Relaxed structures: I4/mcm CuAl2(211) on Pm-3m TbHg(100)

3 cells of CuAl2(211) on 8 of TbHg(100), with [11-3] along [012]; the film is strained by +1.4% and −2.3% in the plane and +0.7% along its normal. The learned potential PET-MAD placed the film on the substrate, for up to three pairs of terminations. DFT then relaxed up to 6 Å on each side of the interface, with the rest of the substrate held and the rest of the film rigid, and the same atoms of each slab alone.

The interface (60 Al, 30 Cu, 32 Hg and 32 Tb atoms), relaxed in r2SCAN+rVV10:
154
Lattice="3.6946 7.3893 0 -11.0839 7.3893 0 0 0 38.4" pbc="T T F"
Hg -1.849 1.84 6.624
Hg -5.544 5.535 6.624
Hg -1.849 5.535 6.624
Hg 1.845 5.535 6.624
Hg -9.238 9.23 6.624
Hg -5.544 9.23 6.624
Hg -1.849 9.23 6.624
Hg -5.544 12.924 6.624
Tb -3.695 3.689 8.275
Tb -0.001 3.689 8.275
Tb -7.39 7.384 8.275
Tb -3.695 7.384 8.275
Tb -0.001 7.384 8.275
Tb -7.39 11.079 8.275
Tb -3.696 11.079 8.275
Tb -7.39 14.773 8.275
Hg -1.845 1.853 10.156
Hg -5.54 5.548 10.156
Hg -1.845 5.548 10.156
Hg 1.849 5.548 10.156
Hg -9.235 9.243 10.156
Hg -5.54 9.242 10.156
Hg -1.845 9.243 10.156
Hg -5.54 12.937 10.156
Tb 0 0 12.002
Tb -3.695 3.695 12.002
Tb 0 3.695 12.002
Tb -7.389 7.389 12.002
Tb -3.695 7.389 12.002
Tb 0 7.389 12.002
Tb -7.389 11.084 12.002
Tb -3.695 11.084 12.002
Hg -1.847 1.847 13.849
Hg -5.542 5.542 13.849
Hg -1.847 5.542 13.849
Hg 1.847 5.542 13.849
Hg -9.237 9.237 13.849
Hg -5.542 9.237 13.849
Hg -1.847 9.237 13.849
Hg -5.542 12.931 13.849
Tb -3.626 3.637 15.606
Tb -3.745 7.41 15.607
Tb 0.03 3.695 15.702
Tb 3.637 7.317 15.658
Tb -7.453 7.398 15.697
Tb 0.016 7.402 15.683
Tb -7.397 11.115 15.683
Tb -3.688 11.09 15.663
Hg -5.52 5.451 17.326
Hg -1.845 5.625 17.34
Hg -9.354 9.174 17.363
Hg -5.54 9.347 17.456
Hg -1.866 9.269 17.471
Hg -1.819 1.664 17.63
Hg -5.585 12.852 17.56
Hg 1.918 5.663 17.741
Tb -3.678 3.727 19.145
Tb -3.675 7.392 19.126
Tb -0.298 3.847 19.319
Tb -7.036 7.25 19.267
Tb -7.788 10.772 19.367
Tb -0.111 7.354 19.478
Tb -10.785 7.451 19.5
Tb -3.794 11.065 19.497
Cu -2.341 5.698 21.071
Cu 2.354 5.655 21.085
Al -5.06 5.275 21.439
Al -5.897 9.6 21.412
Al -1.413 9.766 21.467
Al -6.244 12.39 21.455
Cu -7.658 5.792 21.555
Al -8.513 8.218 21.679
Al 0.141 2.276 21.76
Al 1.524 7.908 21.9
Al 0.062 5.324 21.996
Al -2.399 3.456 22.104
Al -3.604 7.8 22.051
Cu -6.081 7.374 22.436
Cu -1.134 7.46 22.383
Al -8.444 10.875 22.367
Cu -10.856 7.258 22.473
Al -3.685 10.878 22.454
Cu 0.084 9.162 23.607
Cu -4.903 9.113 23.749
Al -2.348 5.735 23.776
Cu -9.694 9.074 23.762
Al 2.52 5.765 23.868
Al -4.818 4.005 24.025
Al -7.271 5.787 24.026
Al -6.056 11.362 24.101
Al -1.107 1.288 24.306
Al 0.134 3.84 24.255
Al -7.281 8.663 24.316
Al -2.338 8.699 24.307
Al -4.728 6.794 24.641
Al 0.102 6.827 24.611
Al -9.708 6.787 24.681
Cu -2.362 3.45 24.787
Cu -8.482 10.834 24.879
Cu -3.584 10.8 24.904
Cu -1.145 5.105 26.043
Cu -6.017 5.09 26.061
Cu -7.283 12.495 26.068
Al 0.097 9.138 26.218
Al -9.767 9.127 26.281
Al -4.85 9.109 26.272
Al -7.286 7.222 26.617
Al -2.36 7.222 26.617
Al 2.566 7.222 26.617
Al -3.587 4.66 26.7
Al 1.339 4.66 26.7
Al -4.818 12.049 26.7
Al -1.083 2.757 27
Al -7.241 10.147 27
Al -2.315 10.147 27
Cu -9.733 6.786 27.218
Cu -4.807 6.786 27.218
Cu 0.119 6.786 27.218
Cu -8.496 8.461 28.419
Cu -3.57 8.461 28.419
Cu 1.356 8.461 28.419
Al -6.074 5.109 28.646
Al -1.148 5.109 28.646
Al -7.306 12.498 28.646
Al -3.568 3.194 28.928
Al 1.358 3.194 28.928
Al -4.8 10.583 28.928
Al 0.117 0.613 29.026
Al -6.041 8.002 29.026
Al -1.115 8.002 29.026
Al -8.485 6.121 29.323
Al -3.559 6.121 29.323
Al 1.367 6.121 29.323
Cu -1.081 2.792 29.534
Cu -7.239 10.182 29.534
Cu -2.313 10.182 29.534
Cu -4.778 4.469 30.832
Cu 0.149 4.469 30.832
Cu -6.009 11.858 30.832
Al -8.268 8.395 31.029
Al -3.342 8.395 31.029
Al 1.585 8.395 31.029
Al -2.316 4.014 31.301
Al -8.473 11.403 31.301
Al -3.547 11.403 31.301
Al -5.873 6.664 31.407
Al -0.947 6.664 31.407
Al -7.105 14.053 31.407
Al 0.378 2.09 31.466
Al -5.78 9.479 31.466
Al -0.854 9.479 31.466
Cu -8.292 6.143 31.833
Cu -3.366 6.143 31.833
Cu 1.56 6.143 31.833

The strained slab of I4/mcm CuAl2(211) alone (60 Al and 30 Cu atoms), relaxed in r2SCAN+rVV10:
90
Lattice="3.6946 7.3893 0 -11.0839 7.3893 0 0 0 24" pbc="T T F"
Cu -7.446 5.814 6.778
Cu -2.519 5.813 6.778
Cu 2.406 5.814 6.778
Al -0.161 2.483 7.139
Al -6.319 9.874 7.14
Al -1.392 9.873 7.139
Al -4.927 5.314 7.226
Al -0.001 5.313 7.225
Al -6.158 12.703 7.226
Al -8.499 7.967 7.272
Al -3.573 7.966 7.273
Al 1.353 7.966 7.273
Al -2.572 3.553 7.545
Al -8.73 10.942 7.545
Al -3.803 10.942 7.545
Cu -10.979 7.483 7.755
Cu -6.053 7.484 7.755
Cu -1.127 7.484 7.755
Cu -9.765 9.148 9.056
Cu -4.839 9.148 9.056
Cu 0.087 9.148 9.056
Al -7.275 5.8 9.265
Al -2.349 5.8 9.265
Al 2.577 5.8 9.265
Al -4.796 3.952 9.583
Al 0.13 3.952 9.583
Al -6.028 11.341 9.584
Al -1.13 1.309 9.702
Al -7.287 8.698 9.702
Al -2.361 8.698 9.702
Al -9.703 6.831 9.975
Al -4.777 6.831 9.975
Al 0.15 6.831 9.975
Cu -2.343 3.466 10.175
Cu -8.501 10.856 10.175
Cu -3.575 10.856 10.175
Cu -6.045 5.122 11.418
Cu -1.119 5.122 11.418
Cu -7.276 12.511 11.418
Al -9.749 9.152 11.617
Al -4.823 9.152 11.617
Al 0.103 9.152 11.617
Al -3.57 4.68 12.049
Al 1.356 4.68 12.049
Al -7.269 7.243 11.966
Al -2.343 7.243 11.966
Al 2.583 7.243 11.966
Al -4.801 12.069 12.049
Al -1.066 2.778 12.349
Al -7.224 10.167 12.349
Al -2.298 10.167 12.349
Cu -9.716 6.806 12.567
Cu -4.79 6.806 12.567
Cu 0.136 6.806 12.567
Cu -8.479 8.482 13.769
Cu -3.553 8.482 13.769
Cu 1.373 8.482 13.769
Al -6.057 5.129 13.995
Al -1.131 5.129 13.995
Al -7.289 12.518 13.995
Al -3.551 3.214 14.277
Al 1.375 3.214 14.277
Al -4.783 10.604 14.277
Al 0.134 0.633 14.375
Al -6.024 8.022 14.375
Al -1.098 8.022 14.375
Al -8.468 6.141 14.672
Al -3.542 6.141 14.672
Al 1.384 6.141 14.672
Cu -1.064 2.812 14.883
Cu -7.222 10.202 14.883
Cu -2.296 10.202 14.883
Cu -4.761 4.489 16.181
Cu 0.165 4.489 16.181
Cu -5.992 11.879 16.181
Al -8.251 8.416 16.378
Al -3.325 8.416 16.378
Al 1.601 8.416 16.378
Al -2.299 4.034 16.65
Al -8.457 11.423 16.65
Al -3.53 11.423 16.65
Al 0.395 2.11 16.815
Al -5.857 6.684 16.756
Al -0.93 6.684 16.756
Al -5.763 9.5 16.815
Al -0.837 9.5 16.815
Al -7.088 14.073 16.756
Cu -8.275 6.164 17.182
Cu -3.349 6.164 17.182
Cu 1.577 6.164 17.182

The interface (60 Al, 30 Cu, 32 Hg and 32 Tb atoms), relaxed in r2SCAN+rVV10:
154
Lattice="3.6946 7.3893 0 -11.0839 7.3893 0 0 0 38.4" pbc="T T F"
Tb -3.694 3.691 6.831
Tb 0.001 3.691 6.831
Tb -7.388 7.385 6.831
Tb -3.693 7.385 6.831
Tb 0.001 7.385 6.831
Tb -7.388 11.08 6.831
Tb -3.694 11.08 6.831
Tb -7.388 14.775 6.831
Hg -1.847 1.851 8.492
Hg -5.542 5.545 8.492
Hg -1.847 5.545 8.492
Hg 1.847 5.545 8.492
Hg -9.237 9.24 8.492
Hg -5.542 9.24 8.492
Hg -1.847 9.24 8.492
Hg -5.542 12.935 8.492
Tb -3.694 3.691 10.47
Tb 0.001 3.691 10.47
Tb -7.389 7.386 10.47
Tb -3.694 7.386 10.47
Tb 0.001 7.386 10.47
Tb -7.389 11.081 10.47
Tb -3.694 11.081 10.47
Tb -7.389 14.775 10.47
Hg -1.847 1.847 12.276
Hg -5.542 5.542 12.276
Hg -1.847 5.542 12.276
Hg 1.847 5.542 12.276
Hg -9.237 9.237 12.276
Hg -5.542 9.237 12.276
Hg -1.847 9.237 12.276
Hg -5.542 12.931 12.276
Tb 0 0 14.123
Tb -3.695 3.695 14.123
Tb 0 3.695 14.123
Tb -7.389 7.389 14.123
Tb -3.695 7.389 14.123
Tb 0 7.389 14.123
Tb -7.389 11.084 14.123
Tb -3.695 11.084 14.123
Hg -1.803 1.863 15.826
Hg -1.859 5.513 15.834
Hg 1.825 5.457 15.902
Hg -5.538 5.576 15.868
Hg -5.58 9.231 15.881
Hg -1.863 9.23 15.908
Hg -9.233 9.272 15.857
Hg -5.53 12.953 15.877
Tb 0.034 0.114 17.626
Tb -3.545 3.605 17.684
Tb -0.058 7.158 17.719
Tb -3.782 7.442 17.775
Tb -7.489 10.987 17.762
Tb -3.688 11.222 17.768
Tb -7.291 7.352 18.082
Tb -0.025 3.637 18.366
Hg -1.793 9.292 19.229
Hg 2.143 5.704 19.426
Hg -5.791 12.969 19.4
Hg -2.157 1.529 19.55
Hg -5.306 5.313 19.505
Hg -2.086 5.598 19.507
Hg -5.354 9.448 19.501
Hg -9.17 9.115 19.649
Cu -10.987 7.471 20.975
Cu -1.034 7.494 21.036
Cu -6.011 7.397 21.055
Al -3.517 4.092 21.343
Al 1.384 4.043 21.378
Al -4.732 11.445 21.363
Al -8.403 6.96 21.587
Al -3.516 7.008 21.573
Al -7.167 9.581 21.646
Al -0.863 2.418 21.656
Al 1.395 7.007 21.753
Al -2.257 9.587 21.814
Al -7.199 12.566 22.023
Al -0.968 5.2 22.058
Al -5.961 5.194 22.172
Cu 0.25 9.181 22.23
Cu -9.618 9.081 22.326
Cu -4.725 9.102 22.278
Cu -2.236 3.475 23.478
Cu -8.403 10.846 23.454
Cu -3.518 10.857 23.491
Al -10.928 7.447 23.598
Al -1.036 7.495 23.626
Al -6.009 7.491 23.674
Al -3.473 5.639 23.94
Al 1.447 5.58 24.021
Al -8.403 5.651 23.969
Al 0.231 3.002 24.133
Al -5.947 10.405 24.103
Al -0.979 10.436 24.127
Al -8.373 8.514 24.439
Al -3.44 8.516 24.419
Al 1.498 8.528 24.419
Cu -1.014 5.173 24.639
Cu -7.162 12.549 24.627
Cu -5.942 5.16 24.667
Cu -9.661 6.834 25.845
Cu -4.711 6.843 25.833
Cu 0.198 6.851 25.828
Al -2.287 3.477 26.049
Al -8.438 10.858 26.037
Al -3.525 10.861 26.058
Al 0.202 1.567 26.41
Al -5.955 8.957 26.41
Al -1.029 8.957 26.41
Al -7.182 6.394 26.493
Al -2.256 6.394 26.493
Al 2.671 6.394 26.493
Al -4.678 4.492 26.793
Al 0.248 4.492 26.793
Al -5.91 11.881 26.793
Cu -8.402 8.52 27.011
Cu -3.476 8.52 27.011
Cu 1.451 8.52 27.011
Cu -1.008 2.806 28.213
Cu -7.165 10.195 28.213
Cu -2.239 10.195 28.213
Al -9.669 6.843 28.439
Al -4.743 6.843 28.439
Al 0.183 6.843 28.439
Al -7.163 4.928 28.721
Al -2.237 4.928 28.721
Al -8.395 12.317 28.721
Al -3.478 2.347 28.819
Al -9.636 9.736 28.819
Al -4.71 9.736 28.819
Al -7.154 7.855 29.116
Al -2.228 7.855 29.116
Al 2.699 7.855 29.116
Cu -4.676 4.526 29.327
Cu 0.25 4.526 29.327
Cu -5.908 11.916 29.327
Cu -8.373 6.203 30.625
Cu -3.447 6.203 30.625
Cu 1.48 6.203 30.625
Al -0.779 2.74 30.822
Al -6.937 10.13 30.822
Al -2.01 10.13 30.822
Al -5.911 5.748 31.094
Al -0.985 5.748 31.094
Al -7.143 13.137 31.094
Al -9.469 8.398 31.2
Al -4.543 8.398 31.2
Al 0.384 8.398 31.2
Al -3.217 3.824 31.259
Al 1.709 3.824 31.259
Al -4.449 11.213 31.259
Cu -6.961 7.878 31.626
Cu -2.035 7.878 31.626
Cu 2.891 7.878 31.626
